Relaxed structures: Cr4Al11

Hydrostatic pressure was applied to Cr4Al11. The atoms and the lattice relaxed at each pressure.

Cr4Al11 (P-1), spin-polarized, relaxed in r2SCAN (VASP):
{"group": "P-1", "cell": {"a": 5.06, "b": 5.107, "c": 8.922, "alpha": 74.39, "beta": 89.85, "gamma": 79.61}, "sites": [["Al", "1a", 0, 0, 0], ["Al", "2i", 0.0584, 0.8247, 0.3152], ["Al", "2i", 0.1478, 0.5324, 0.8752], ["Al", "2i", 0.1935, 0.2742, 0.3661], ["Al", "2i", 0.4234, 0.3294, 0.6273], ["Al", "2i", 0.4886, 0.101, 0.1238], ["Cr", "2i", 0.2925, 0.8554, 0.5984], ["Cr", "2i", 0.3447, 0.6024, 0.1325]]}

Cr4Al11 (P-1), spin-polarized, relaxed in SOGGA (VASP) (doubtful: the cell's symmetry or starting geometry may have kept it from a lower structure):
{"group": "P-1", "cell": {"a": 5.017, "b": 5.089, "c": 8.867, "alpha": 74.41, "beta": 89.42, "gamma": 79.8}, "sites": [["Al", "1a", 0, 0, 0], ["Al", "2i", 0.0596, 0.8329, 0.3154], ["Al", "2i", 0.1467, 0.5376, 0.8731], ["Al", "2i", 0.184, 0.2829, 0.3705], ["Al", "2i", 0.4212, 0.3347, 0.6278], ["Al", "2i", 0.4886, 0.0991, 0.1265], ["Cr", "2i", 0.3007, 0.8582, 0.5963], ["Cr", "2i", 0.3447, 0.6021, 0.1312]]}

Cr4Al11 (P-1), at 4 GPa, spin-polarized, relaxed in r2SCAN (VASP) (doubtful):
{"group": "P-1", "cell": {"a": 4.909, "b": 5.064, "c": 8.822, "alpha": 74.26, "beta": 88.03, "gamma": 80.38}, "sites": [["Al", "1a", 0, 0, 0], ["Al", "2i", 0.0698, 0.8634, 0.3149], ["Al", "2i", 0.1474, 0.3188, 0.3807], ["Al", "2i", 0.1476, 0.5464, 0.8727], ["Al", "2i", 0.4093, 0.3513, 0.6328], ["Al", "2i", 0.4834, 0.0987, 0.1316], ["Cr", "2i", 0.3335, 0.8793, 0.5834], ["Cr", "2i", 0.3414, 0.6046, 0.1299]]}

Cr4Al11 (P-1), at 4 GPa, spin-polarized, relaxed in PBEsol (VASP) (doubtful: the cells may differ in a second way, such as a distortion that only some of them made, so their differences needn't come from the stated change):
{"group": "P-1", "cell": {"a": 4.908, "b": 5.058, "c": 8.8, "alpha": 74.15, "beta": 88.11, "gamma": 80.41}, "sites": [["Al", "1a", 0, 0, 0], ["Al", "2i", 0.0665, 0.859, 0.3142], ["Al", "2i", 0.1495, 0.3146, 0.3774], ["Al", "2i", 0.1514, 0.5428, 0.8747], ["Al", "2i", 0.413, 0.3515, 0.6333], ["Al", "2i", 0.4844, 0.0992, 0.1304], ["Cr", "2i", 0.3345, 0.8814, 0.5828], ["Cr", "2i", 0.338, 0.6067, 0.1306]]}

Cr4Al11 (P-1), at 4 GPa, spin-polarized, relaxed in SOGGA (VASP) (doubtful: the cells may differ in a second way, such as a distortion that only some of them made, so their differences needn't come from the stated change):
{"group": "P-1", "cell": {"a": 4.898, "b": 5.049, "c": 8.789, "alpha": 74.2, "beta": 88.11, "gamma": 80.5}, "sites": [["Al", "1a", 0, 0, 0], ["Al", "2i", 0.0671, 0.8607, 0.3138], ["Al", "2i", 0.1488, 0.3166, 0.3786], ["Al", "2i", 0.1503, 0.5438, 0.8739], ["Al", "2i", 0.4125, 0.3513, 0.6335], ["Al", "2i", 0.484, 0.0991, 0.1306], ["Cr", "2i", 0.3344, 0.8807, 0.5829], ["Cr", "2i", 0.3388, 0.6061, 0.1303]]}

Cr4Al11 (P-1), at 8 GPa, spin-polarized, relaxed in r2SCAN (VASP) (doubtful: the cells may differ in a second way, such as a distortion that only some of them made, so their differences needn't come from the stated change):
{"group": "P-1", "cell": {"a": 4.859, "b": 5.015, "c": 8.741, "alpha": 74.27, "beta": 88.12, "gamma": 80.57}, "sites": [["Al", "1a", 0, 0, 0], ["Al", "2i", 0.0707, 0.8656, 0.3144], ["Al", "2i", 0.1466, 0.3212, 0.3814], ["Al", "2i", 0.1474, 0.5459, 0.8728], ["Al", "2i", 0.4092, 0.3511, 0.6335], ["Al", "2i", 0.4838, 0.0988, 0.1314], ["Cr", "2i", 0.3335, 0.8791, 0.5831], ["Cr", "2i", 0.3412, 0.6046, 0.1302]]}

Cr4Al11 (P-1), at 8 GPa, spin-polarized, relaxed in PBEsol (VASP) (doubtful: the cells may differ in a second way, such as a distortion that only some of them made, so their differences needn't come from the stated change):
{"group": "P-1", "cell": {"a": 4.86, "b": 5.012, "c": 8.727, "alpha": 74.22, "beta": 88.16, "gamma": 80.55}, "sites": [["Al", "1a", 0, 0, 0], ["Al", "2i", 0.0676, 0.8613, 0.3137], ["Al", "2i", 0.1487, 0.317, 0.3787], ["Al", "2i", 0.1501, 0.5439, 0.874], ["Al", "2i", 0.4119, 0.3514, 0.6336], ["Al", "2i", 0.4843, 0.0991, 0.1306], ["Cr", "2i", 0.3335, 0.8803, 0.5831], ["Cr", "2i", 0.3389, 0.6064, 0.1303]]}

Cr4Al11 (P-1), at 8 GPa, spin-polarized, relaxed in SOGGA (VASP) (doubtful: the cells may differ in a second way, such as a distortion that only some of them made, so their differences needn't come from the stated change):
{"group": "P-1", "cell": {"a": 4.852, "b": 5.004, "c": 8.716, "alpha": 74.26, "beta": 88.17, "gamma": 80.59}, "sites": [["Al", "1a", 0, 0, 0], ["Al", "2i", 0.0682, 0.8628, 0.3132], ["Al", "2i", 0.1482, 0.3185, 0.3797], ["Al", "2i", 0.149, 0.5444, 0.8734], ["Al", "2i", 0.4114, 0.3513, 0.6337], ["Al", "2i", 0.4844, 0.0986, 0.1308], ["Cr", "2i", 0.3335, 0.8796, 0.5832], ["Cr", "2i", 0.3398, 0.6056, 0.13]]}

Cr4Al11 (P-1), at 12 GPa, spin-polarized, relaxed in r2SCAN (VASP) (doubtful):
{"group": "P-1", "cell": {"a": 4.818, "b": 4.974, "c": 8.676, "alpha": 74.3, "beta": 88.19, "gamma": 80.71}, "sites": [["Al", "1a", 0, 0, 0], ["Al", "2i", 0.0714, 0.8676, 0.3137], ["Al", "2i", 0.146, 0.3232, 0.3822], ["Al", "2i", 0.1468, 0.5458, 0.8726], ["Al", "2i", 0.409, 0.3508, 0.6339], ["Al", "2i", 0.4841, 0.0987, 0.1313], ["Cr", "2i", 0.3331, 0.8785, 0.5831], ["Cr", "2i", 0.3413, 0.6045, 0.1302]]}

Cr4Al11 (P-1), at 12 GPa, spin-polarized, relaxed in PBEsol (VASP) (doubtful: the cells may differ in a second way, such as a distortion that only some of them made, so their differences needn't come from the stated change):
{"group": "P-1", "cell": {"a": 4.818, "b": 4.97, "c": 8.66, "alpha": 74.28, "beta": 88.21, "gamma": 80.65}, "sites": [["Al", "1a", 0, 0, 0], ["Al", "2i", 0.0685, 0.8633, 0.3131], ["Al", "2i", 0.1481, 0.3189, 0.3798], ["Al", "2i", 0.1489, 0.5444, 0.8734], ["Al", "2i", 0.411, 0.3512, 0.6338], ["Al", "2i", 0.4845, 0.0988, 0.1308], ["Cr", "2i", 0.3327, 0.8793, 0.5833], ["Cr", "2i", 0.3397, 0.606, 0.13]]}

Cr4Al11 (P-1), at 12 GPa, spin-polarized, relaxed in SOGGA (VASP) (doubtful: the cells may differ in a second way, such as a distortion that only some of them made, so their differences needn't come from the stated change):
{"group": "P-1", "cell": {"a": 4.811, "b": 4.964, "c": 8.65, "alpha": 74.31, "beta": 88.22, "gamma": 80.68}, "sites": [["Al", "1a", 0, 0, 0], ["Al", "2i", 0.069, 0.8646, 0.3127], ["Al", "2i", 0.1477, 0.3202, 0.3807], ["Al", "2i", 0.1479, 0.5448, 0.873], ["Al", "2i", 0.4106, 0.351, 0.6339], ["Al", "2i", 0.4845, 0.0984, 0.131], ["Cr", "2i", 0.3328, 0.8787, 0.5834], ["Cr", "2i", 0.3406, 0.6053, 0.1299]]}
